Relaxed crystal structures

Fe2Rh3Si (P-3m1), relaxed in r2SCAN:
{"group": "P-3m1", "cell": {"a": 4.177, "c": 5.153}, "sites": [["Si", "1a", 0, 0, 0], ["Fe", "2d", "1/3", "2/3", 0.3494], ["Rh", "1b", 0, 0, 0.5], ["Rh", "2d", "1/3", "2/3", 0.851]]}

Fe2Pt3Si (C2/m), relaxed in r2SCAN:
{"group": "C2/m", "cell": {"a": 6.969, "b": 4.563, "c": 5.35, "beta": 98.16}, "sites": [["Fe", "4i", 0.347, 0, 0.8609], ["Pt", "2a", 0, 0, 0], ["Pt", "4i", 0.3204, 0, 0.3602], ["Si", "2c", 0, 0, 0.5]]}

Fe2Ru3Si (P-3m1), relaxed in r2SCAN:
{"group": "P-3m1", "cell": {"a": 4.163, "c": 5.115}, "sites": [["Si", "1a", 0, 0, 0], ["Fe", "2d", "1/3", "2/3", 0.3374], ["Ru", "1b", 0, 0, 0.5], ["Ru", "2d", "1/3", "2/3", 0.8386]]}

Fe3Rh5Si2 (P4/mbm), relaxed in r2SCAN:
{"group": "P4/mbm", "cell": {"a": 8.996, "c": 3.416}, "sites": [["Fe", "2a", 0, 0, 0], ["Fe", "4g", 0.1703, 0.6703, 0], ["Si", "4g", 0.6307, 0.1307, 0], ["Rh", "2c", 0, 0.5, 0.5], ["Rh", "8j", 0.0761, 0.2007, 0.5]]}

Fe3Rh5Si2 (R-3m), relaxed in r2SCAN:
{"group": "R-3m", "cell": {"a": 4.156, "c": 25.998}, "sites": [["Fe", "3a", 0, 0, 0], ["Fe", "6c", 0, 0, 0.1972], ["Si", "6c", 0, 0, 0.4007], ["Rh", "6c", 0, 0, 0.0967], ["Rh", "6c", 0, 0, 0.298], ["Rh", "3b", 0, 0, 0.5]]}

Fe2Rh3Si (P4/mmm), relaxed in r2SCAN:
{"group": "P4/mmm", "cell": {"a": 2.855, "c": 9.663}, "sites": [["Si", "1a", 0, 0, 0], ["Fe", "2g", 0, 0, 0.3318], ["Rh", "2h", 0.5, 0.5, 0.1477], ["Rh", "1d", 0.5, 0.5, 0.5]]}

Fe5Rh8Si3 (Pm-3m), relaxed in r2SCAN:
{"group": "Pm-3m", "cell": {"a": 5.929}, "sites": [["Fe", "1a", 0, 0, 0], ["Fe", "1b", 0.5, 0.5, 0.5], ["Fe", "3d", 0.5, 0, 0], ["Si", "3c", 0, 0.5, 0.5], ["Rh", "8g", 0.2557, 0.2557, 0.2557]]}

Fe2Pd3Si (P4/mmm), relaxed in r2SCAN:
{"group": "P4/mmm", "cell": {"a": 2.802, "c": 10.53}, "sites": [["Si", "1a", 0, 0, 0], ["Fe", "2g", 0, 0, 0.3305], ["Pd", "2h", 0.5, 0.5, 0.1456], ["Pd", "1d", 0.5, 0.5, 0.5]]}

Fe2Rh3Si (P-3m1), relaxed in r2SCAN:
{"group": "P-3m1", "cell": {"a": 4.181, "c": 10.349}, "sites": [["Fe", "1a", 0, 0, 0], ["Fe", "1b", 0, 0, 0.5], ["Fe", "2d", "1/3", "2/3", 0.155], ["Si", "2d", "1/3", "2/3", 0.6628], ["Rh", "2c", 0, 0, 0.2599], ["Rh", "2d", "1/3", "2/3", 0.4155], ["Rh", "2d", "1/3", "2/3", 0.8968]]}

Fe2Rh3Si (P4/nmm), relaxed in r2SCAN:
{"group": "P4/nmm", "origin": 2, "cell": {"a": 4.042, "c": 9.618}, "sites": [["Rh", "2a", 0.75, 0.25, 0], ["Rh", "4f", 0.75, 0.25, 0.3163], ["Si", "2c", 0.25, 0.25, 0.1663], ["Fe", "2c", 0.25, 0.25, 0.8364], ["Fe", "2c", 0.25, 0.25, 0.4997]]}

Fe2Rh3Si (R-3m), relaxed in r2SCAN:
{"group": "R-3m", "cell": {"a": 4.124, "c": 32.695}, "sites": [["Rh", "6c", 0, 0, 0.0729], ["Fe", "6c", 0, 0, 0.1544], ["Fe", "6c", 0, 0, 0.2304], ["Rh", "6c", 0, 0, 0.3083], ["Si", "6c", 0, 0, 0.3808], ["Rh", "6c", 0, 0, 0.4575]]}

Fe2Rh3Si (C2/m), relaxed in r2SCAN:
{"group": "C2/m", "cell": {"a": 7.566, "b": 4.012, "c": 5.154, "beta": 95.36}, "sites": [["Si", "2a", 0, 0, 0], ["Fe", "4i", 0.6712, 0, 0.3486], ["Rh", "2c", 0, 0, 0.5], ["Rh", "4i", 0.6588, 0, 0.85]]}

Fe2Rh3Si (P2/m), relaxed in r2SCAN:
{"group": "P2/m", "cell": {"a": 4.278, "b": 2.856, "c": 6.524, "beta": 102.86}, "sites": [["Fe", "2m", 0.1276, 0, 0.3567], ["Rh", "1b", 0, 0.5, 0], ["Rh", "2n", 0.3926, 0.5, 0.6957], ["Si", "1d", 0.5, 0, 0]]}
